Relaxed structures: amorphous Si56Al44 oxynitride with 35% N

A learned potential made each cell by melting and quenching, and DFT then relaxed it at 0 K.

A cell of the glass, with its volume free (Al17N21O38Si22), relaxed in r2SCAN+rVV10:
98
Lattice="10.5187 0 0 0 10.5187 0 0 0 10.5187" pbc="T T T"
Si 6.712 1.171 0.045
O 2.172 1.564 0.278
O 10.013 2.513 0.3
O 5.098 8.819 0.515
O 2.986 5.209 0.679
Si 3.673 1.304 0.879
Al 8.117 9.875 0.958
Al 6.389 4.947 1.105
O 9.88 9.751 1.103
Al 9.984 7.751 1.23
Al 0.894 2.232 1.261
N 7.978 8.021 1.379
O 0.027 6.139 1.485
N 3.968 2.769 1.648
N 7.091 0.659 1.688
Si 2.99 4.131 1.847
O 7.491 3.951 1.928
Si 4.409 8.987 1.994
N 3.637 10.491 2.077
N 5.916 6.324 2.162
O 0.792 8.5 2.351
N 1.365 3.836 2.524
N 3.447 7.603 2.452
Si 0.09 10.008 2.545
N 0.876 1.024 2.725
Si 6.964 7.585 2.651
Si 0.413 5.36 2.821
Si 4.46 6.302 3.039
O 5.693 8.683 3.116
Si 7.213 1.169 3.291
Si 8.256 3.842 3.326
N 3.883 4.664 3.275
Si 2.017 7.895 3.333
Al 4.527 2.752 3.357
Al 2.596 0.367 3.546
N 8.681 2.199 3.497
O 6.076 2.24 3.687
N 9.542 4.955 3.679
O 1.375 6.44 3.712
N 9.696 10.206 3.919
Si 10.054 1.362 3.958
O 2.223 9.25 4.238
N 7.637 7.537 4.281
N 3.175 1.924 4.38
Al 1.768 3.194 4.382
O 7.211 4.519 4.477
N 7.161 0.026 4.555
Al 8.425 5.899 4.816
N 4.624 6.49 4.753
Al 5.821 7.85 4.892
O 0.367 2.252 5.113
Si 3.945 4.964 5.065
Al 8.53 9.278 5.055
N 2.389 4.513 5.606
O 4.897 3.726 5.715
O 10.025 8.405 5.774
Si 6.84 0.778 6.054
Al 4.003 2.048 6.053
Al 6.913 3.899 6.184
O 7.505 2.248 6.32
O 5.25 0.941 6.419
O 8.508 5.175 6.402
O 5.806 8.224 6.494
O 0.737 0.168 6.583
Si 0.56 9.118 6.752
N 7.774 10.012 6.942
Al 0.581 1.838 6.996
O 2.486 2.273 7.08
Si 2.175 3.933 7.189
O 1.925 8.358 7.3
O 0.535 3.679 7.361
Al 9.745 4.9 7.562
Si 6.662 8.859 7.657
O 6.383 4.439 7.773
O 0.023 6.374 7.9
O 9.712 1.551 8.332
O 10.164 9.088 8.251
O 2.945 4.52 8.411
Al 8.853 10.447 8.391
O 5.554 9.616 8.501
O 7.377 7.762 8.575
O 8.921 4.084 8.846
Si 2.68 8.129 8.783
Si 0.029 7.582 8.905
O 3.791 6.994 8.972
Si 6.85 4.207 9.264
O 3.164 9.57 9.356
Si 9.044 2.608 9.547
Al 3.807 5.359 9.645
O 1.395 7.751 9.74
N 7.793 0.009 9.836
Si 4.703 9.856 9.784
N 7.326 2.639 9.874
Al 7.742 7.227 10.146
O 9.484 7.442 10.077
O 5.348 4.503 10.164
O 7.425 5.523 10.245
N 4.969 0.929 10.316

A cell of the glass, with its volume free (Al18N22O40Si23), relaxed in r2SCAN+rVV10:
103
Lattice="10.7097 0 0 0 10.7097 0 0 0 10.7097" pbc="T T T"
O 9.544 1.843 0.221
O 1.122 6.868 0.365
N 3.619 8.358 0.579
Si 5.195 2.932 0.831
N 8.503 10.184 0.947
Si 9.37 4.96 1.341
Si 9.61 0.622 1.415
Si 1.75 1.143 1.366
Al 2.489 7.101 1.376
O 3.133 0.271 1.538
N 0.493 10.655 1.542
O 4.461 4.177 1.552
O 8.407 3.664 1.745
O 0.134 4.507 1.823
Si 3.509 9.457 1.855
O 5.583 1.801 1.977
O 7.056 8.073 2.276
O 2.677 5.644 2.402
O 8.859 6.151 2.35
O 5.032 6.489 2.429
O 2.005 8.584 2.464
Al 8.088 9.399 2.508
O 1.642 2.042 2.744
Si 0.575 9.426 2.737
Si 4.387 5.074 2.978
Si 5.651 7.873 2.96
N 9.792 8.659 3.05
Al 1.178 5.037 3.057
N 4.673 9.307 3.082
N 9.565 1.2 3.177
Al 8.912 2.942 3.21
Si 5.908 2.407 3.405
Si 9.519 7.072 3.483
N 5.368 3.902 3.883
O 0.252 6.357 3.886
Al 0.633 1.271 3.955
O 7.453 2.298 3.96
O 7.232 10.238 3.979
O 0.993 10.207 4.177
O 9.76 3.918 4.348
Al 5.434 10.334 4.49
Al 8.281 0.798 4.623
O 5.275 1.444 4.634
O 5.936 7.616 4.581
O 1.614 4.345 4.696
N 3.832 5.742 4.657
O 8.963 6.954 5.15
Si 0.189 3.639 5.443
Si 4.912 6.711 5.473
N 0.581 2.049 5.623
Al 5.255 3.091 5.588
Si 2.952 4.741 5.689
Al 0 6.494 5.699
Al 0.92 9.46 5.859
O 3.645 3.354 6.07
N 1.23 7.703 6.12
O 6.203 5.85 6.189
O 4.921 10.185 6.226
O 9.964 9.695 6.327
Al 7.648 7.043 6.448
N 8.328 1.005 6.453
O 6.936 3.397 6.486
O 0.021 4.891 6.525
N 4.141 7.65 6.632
O 2.058 10.483 6.681
O 6.752 8.396 7.031
Si 2.503 7.295 7.138
Al 1.294 1.437 7.202
N 2.565 5.52 7.201
Si 5.228 8.876 7.242
Si 6.7 4.834 7.442
Si 9.309 10.657 7.447
Si 7.555 2.084 7.465
Al 3.563 0.078 7.643
N 8.069 5.775 7.803
N 2.849 1.666 8.131
O 6.086 1.665 8.102
O 10.598 0.737 8.19
Al 1.05 4.772 8.239
O 0.502 3.124 8.344
N 5.372 4.276 8.305
N 4.464 9.45 8.644
O 8.442 2.701 8.659
Al 3.868 5.244 8.715
O 8.448 10.103 8.666
O 10.689 6.294 8.798
N 2.259 7.816 8.771
Si 5.568 2.796 9.202
Si 8.941 6.111 9.264
O 2.525 4.253 9.393
O 4.505 6.703 9.395
Al 0.003 1.932 9.547
Si 2.724 2.527 9.575
Si 3.798 8.166 9.6
Si 0.812 7.588 9.652
O 10.642 8.896 9.798
O 8.459 7.494 9.891
Al 8.908 9.186 10.09
N 4.262 2.394 10.228
N 9.077 4.878 10.398
Al 8.298 3.175 10.457
N 1.523 1.919 10.609
N 6.548 3.096 10.552

A cell of the glass, with its volume free (Al18N20O39Si21), relaxed in r2SCAN+rVV10:
98
Lattice="10.2934 0 0 0 10.2934 0 0 0 10.2934" pbc="T T T"
Al 6.662 8.925 0.014
Si 2.702 1.381 0.211
O 1.596 2.579 0.249
Al 3.059 4.931 0.163
O 7.591 5.811 0.163
N 10.093 6.699 0.189
N 9.31 1.458 0.296
Si 10.244 2.905 0.301
O 4.924 8.984 0.334
O 4.182 1.957 0.485
Si 7.802 1.182 0.995
Si 4.107 7.781 0.955
O 4.756 4.408 1.137
Si 8.621 6.69 1.081
N 7.825 8.212 1.207
O 0.4 9.064 1.268
O 2.377 0.434 1.47
O 2.01 5.035 1.454
O 7.036 2.472 1.645
Al 5.248 2.706 1.599
O 9.957 3.766 1.733
O 2.804 8.187 1.753
O 4.982 6.962 2.011
Si 1.767 9.372 2.076
O 7.279 0.194 2.393
Si 5.175 5.435 2.365
Al 0.675 5.28 2.51
Si 7.744 8.906 2.723
N 9.12 6.34 2.781
O 6.667 5.288 2.92
O 9.186 1.485 3.247
Al 9.477 3.179 3.335
O 5.348 2.464 3.389
O 9.184 8.986 3.507
Al 7.107 1.774 3.563
O 4.193 5.028 3.59
O 1.55 6.513 3.569
Si 7.616 6.345 3.749
N 1.372 9.408 3.725
N 6.766 7.957 3.776
Al 0.238 7.696 3.949
Al 10.09 0.193 3.993
O 7.895 3.354 4.144
O 0.517 4.064 4.079
O 2.84 2.807 4.307
O 4.342 9.838 4.402
Al 3.05 6.151 4.481
Al 4.445 3.519 4.599
Si 5.334 8.431 4.704
O 4.21 7.332 4.906
Al 2.511 0.009 5.023
O 6.896 0.771 5.055
O 0.941 1.22 5.098
Si 1.727 3.628 5.157
N 7.817 5.775 5.362
Si 7.494 4.066 5.601
O 10.231 7.039 5.557
O 9.3 10.28 5.665
Al 5.233 0.489 5.771
N 2.815 4.918 5.789
N 5.834 3.628 5.933
O 3.56 1.173 6.118
N 5.985 9.079 6.145
Si 7.701 9.813 6.242
Si 8.847 6.82 6.334
Si 0.379 0.471 6.479
O 8.237 8.275 6.539
O 8.533 3.468 6.655
N 1.639 9.672 6.657
N 1.202 3.325 6.764
Si 2.479 4.294 7.371
N 7.74 0.442 7.647
Al 9.907 3.055 7.614
Si 5.531 3.803 7.635
N 5.123 0.581 7.848
O 10.193 1.249 7.832
Si 3.698 1.544 7.772
Al 5.354 8.903 7.821
N 3.857 3.282 7.931
O 8.896 6.17 7.89
O 3.664 8.38 7.881
O 5.912 5.298 8.119
Si 2.292 9.456 8.187
Si 6.543 1.162 8.545
O 6.42 2.788 8.596
N 2.065 5.346 8.691
Al 2.787 7.038 8.744
Al 7.201 6.243 8.814
O 6.494 7.936 8.814
N 2.658 0.713 8.882
Al 9.006 0.425 9.009
Al 0.018 5.533 9.088
N 9.877 3.815 9.247
N 1.637 8.328 9.232
O 9.413 9.08 9.238
N 6.957 0.438 10.05
O 3.801 6.598 10.126
Si 0.21 8.307 10.121

A cell of the glass, with its volume free (Al17N21O38Si22), relaxed in r2SCAN+rVV10:
98
Lattice="10.5339 0 0 0 10.5339 0 0 0 10.5339" pbc="T T T"
Al 0.709 0.136 0.48
Si 4.809 6.465 0.541
O 3.188 2.913 0.612
O 0.179 3.377 0.608
O 6.246 7.124 0.939
N 3.64 7.746 0.874
Al 6.257 3.652 0.977
Si 8.499 9.498 1.043
O 7.126 10.386 1.139
O 5.535 2.021 1.232
O 4.802 4.921 1.166
O 9.768 10.418 1.304
Al 3.614 1.281 1.39
N 1.885 0.507 1.842
O 4.66 10.465 2.014
Si 6.174 0.73 2.086
Al 3.546 3.956 2.062
Si 0.522 4.051 2.063
O 2.018 4.69 2.065
N 8.367 8.246 2.227
O 7.177 3.764 2.394
Si 6.865 7.496 2.401
Al 4.235 8.744 2.404
O 10.181 5.265 2.743
O 0.321 8.519 2.885
O 5.786 8.463 3.114
Al 1.462 9.707 3.14
N 3.267 2.242 3.179
Si 1.673 1.593 3.264
N 0.455 2.762 3.279
O 6.873 6.154 3.251
O 6.78 1.185 3.469
N 4.735 4.256 3.611
Si 6.501 4.634 3.568
Si 9.426 8.379 3.623
O 2.864 8.743 3.585
Si 0.018 5.76 4.3
N 1.736 6.123 4.427
N 1.411 0.382 4.48
Si 4.137 2.873 4.502
Al 3.422 5.26 4.643
N 4.208 6.881 4.624
O 8.933 9.61 4.556
Si 2.637 7.495 4.702
N 9.64 7.148 4.782
Al 7.24 2.224 4.873
Si 10.359 2.895 4.911
N 7.179 4.169 5.036
O 9.033 1.864 5.114
N 10.052 4.472 5.306
N 5.278 2.051 5.462
Si 5.33 7.697 5.566
O 6.806 6.976 5.703
N 4.999 9.396 5.737
N 3.42 3.837 5.846
Al 8.775 0.11 5.909
Si 5.532 0.44 6.087
Si 1.151 0.761 6.097
N 1.011 2.419 6.112
O 7.146 0.734 6.178
Si 7.206 5.415 6.236
O 2.348 8.019 6.331
Al 9.175 7.641 6.506
O 10.3 0.137 6.833
Al 4.963 3.41 6.857
Al 1.922 3.754 7.005
O 4.682 7.237 7.034
Al 3.57 9.397 7.032
Al 9.953 4.755 7.144
O 8.608 5.972 7.064
O 8.351 9.11 7.233
O 2.066 10.43 7.25
N 6.156 4.739 7.338
N 1.146 5.421 7.326
O 4.554 0.58 7.427
Si 1.459 7.014 7.556
O 0.16 8.088 7.641
O 9.778 3.503 8.298
Al 0.6 9.957 8.324
Si 5.138 7.49 8.532
N 4.581 3.309 8.674
O 6.697 7.838 8.67
Si 7.603 9.17 8.714
O 1.97 2.917 8.751
Si 5.679 4.635 8.938
N 4.122 8.915 8.904
O 6.665 10.452 8.939
O 2.238 7.177 8.971
Al 4.955 0.07 9.057
N 4.854 6.102 9.432
O 0.298 0.907 9.46
Al 0.219 2.766 9.484
Si 3.376 2.599 9.552
O 3.739 0.978 9.968
O 6.801 4.191 10.002
Si 2.841 8.304 9.968
O 8.636 9.042 9.973
O 1.544 9.371 9.982

A cell of the glass, with its volume free (Al18N22O40Si23), relaxed in r2SCAN+rVV10:
103
Lattice="10.3254 0 0 0 10.3254 0 0 0 10.3254" pbc="T T T"
O 2.09 0.337 0.115
Si 6.225 9.892 0.128
O 6.955 0.964 0.202
Si 1.565 3.792 0.416
O 4.527 9.883 0.383
O 9.014 7.697 0.595
Si 3.537 0.858 0.747
Si 2.619 6.568 0.681
O 5.609 4.048 0.947
N 4.287 6.476 0.975
O 9.363 1.724 1.119
Al 4.593 8.246 1.348
N 6.414 8.704 1.29
Al 8.258 6.073 1.378
Si 5.203 5.349 1.827
O 8.905 4.525 1.923
N 1.744 3.445 1.986
O 0.671 8.79 1.988
Si 9.411 8.437 2.144
O 1.842 6.478 2.207
O 6.663 5.971 2.283
N 3.426 1.079 2.453
O 3.356 8.595 2.534
Si 9.144 1.176 2.629
N 8.519 9.84 2.625
Si 1.883 8.077 2.849
Si 6.858 9.406 2.755
N 9 7.029 2.99
O 6.104 0.528 3.076
Al 1.877 1.929 3.084
O 4.392 4.871 3.137
Al 1.929 4.754 3.278
Si 8.988 3.978 3.436
N 0.29 0.982 3.49
N 8.217 2.423 3.53
Si 4.585 0.805 3.682
N 6.326 8.253 3.848
Al 7.274 6.675 3.908
N 0.206 4.474 4.141
O 1.449 8.037 4.369
Al 6.729 2.421 4.617
O 8.281 5.055 4.611
O 2.586 5.645 4.62
N 4.918 2.165 4.663
N 2.264 2.94 4.719
Al 9.75 6.337 4.654
Al 4.376 5.572 4.765
O 4.422 9.911 4.796
O 6.162 5.667 5.002
Si 5.281 8.55 5.102
Si 0.198 0.613 5.173
Si 0.772 3.45 5.431
O 8.373 7.332 5.437
O 4.18 7.353 5.354
O 1.683 0.139 5.559
Si 3.709 2.852 5.642
Al 2.191 7.013 5.631
O 10.148 2.144 5.766
O 0.441 6.565 6.057
N 7.106 3.242 6.213
O 4.197 4.353 6.167
Si 7.178 4.951 6.212
N 9.33 9.902 6.327
Si 8.176 8.595 6.404
N 6.399 8.706 6.494
O 0.753 4.056 7.015
Al 2.412 0.254 7.12
O 3.275 1.997 7.067
O 8.438 5.072 7.392
O 6.178 5.769 7.388
N 2.642 6.455 7.404
O 6.11 1.231 7.461
O 3.928 9.624 7.529
Si 7.258 2.31 7.622
Al 0.897 5.851 7.585
Al 5.597 9.975 7.567
Al 4.326 5.595 7.698
O 0.837 1.073 7.832
Si 9.751 0.22 7.935
O 8.232 7.918 8.034
Al 6.384 7.471 8.118
O 1.785 9.17 8.09
N 8.756 1.597 8.288
Al 0.147 2.772 8.276
Al 3.175 7.994 8.353
O 4.741 7.182 8.625
Al 3.202 2.726 8.706
O 4.34 4.163 8.809
O 10.302 6.606 8.873
Si 8.117 4.662 8.961
O 6.336 9.212 8.988
N 6.946 3.288 9.099
Si 9.397 7.849 9.285
N 10.003 9.455 9.309
N 1.576 2.92 9.381
O 9.41 3.779 9.457
Si 1.426 9.347 9.714
Si 5.354 3.316 9.877
N 4.256 2.021 10.038
O 7.698 5.847 9.959
Al 8.297 2.065 10.116
N 2.362 7.985 10.148
O 1.928 5.297 10.292
